Relaxed point defects in YSr2S3 (I4/mmm)

Each is one defect in a periodic cell, named by the atoms that it adds and removes. Nearby atoms may have rearranged, and its site needn't be the most stable one. Unless it was free, the lattice is the bulk crystal's, which may come from another functional.

O in place of one S atom (OS26Sr18Y9), relaxed in r2SCAN+rVV10:
54
Lattice="6.1741 6.1741 8.7197 6.1741 -6.1741 8.7197 24.6966 0 17.4395" pbc="T T T"
Sr 4.145 0.003 5.795
Sr 8.226 0.003 5.824
S 6.174 -2.066 5.919
S 6.174 2.071 5.919
S 8.172 -4.167 8.721
Y 10.038 -2.192 8.721
Y 6.223 -2.059 8.721
S 8.144 0.003 8.721
Y 6.223 2.065 8.721
Y 10.037 2.196 8.721
S 8.172 4.172 8.721
Sr 12.333 0.003 11.08
S 10.265 -2.068 11.484
S 10.265 2.073 11.484
Sr 12.336 -4.103 11.617
Sr 8.226 0.003 11.619
Sr 16.494 0.003 11.648
Sr 12.336 4.108 11.617
Sr 18.51 -2.066 14.545
Sr 10.29 -2.044 14.511
Sr 14.374 -2.024 14.505
Sr 10.29 2.049 14.511
Sr 14.374 2.029 14.505
Sr 18.511 2.071 14.546
S 12.319 0.003 14.624
S 16.439 -4.101 14.679
S 16.461 0.003 14.654
S 20.561 0.003 14.663
S 16.439 4.106 14.679
S 18.504 -2.121 17.441
S 22.627 -2.048 17.441
Y 16.443 0.003 17.441
Y 20.517 0.002 17.441
Y 24.662 0.002 17.441
S 18.504 2.127 17.441
S 22.627 2.053 17.441
S 20.58 -4.13 20.206
S 16.461 0.003 20.229
S 20.561 0.003 20.22
S 20.58 4.136 20.206
S 24.667 0.003 20.258
Sr 22.639 -2.044 20.371
Sr 26.722 -2.024 20.378
Sr 22.639 2.049 20.371
Sr 26.722 2.029 20.378
S 26.754 -2.038 23.397
S 26.754 2.044 23.397
Sr 24.68 0.003 23.803
Y 26.828 -1.926 26.161
O 25.814 0.003 26.162
S 28.964 0.003 26.161
Y 26.827 1.931 26.161
S 30.871 -2.066 28.964
S 30.871 2.071 28.964
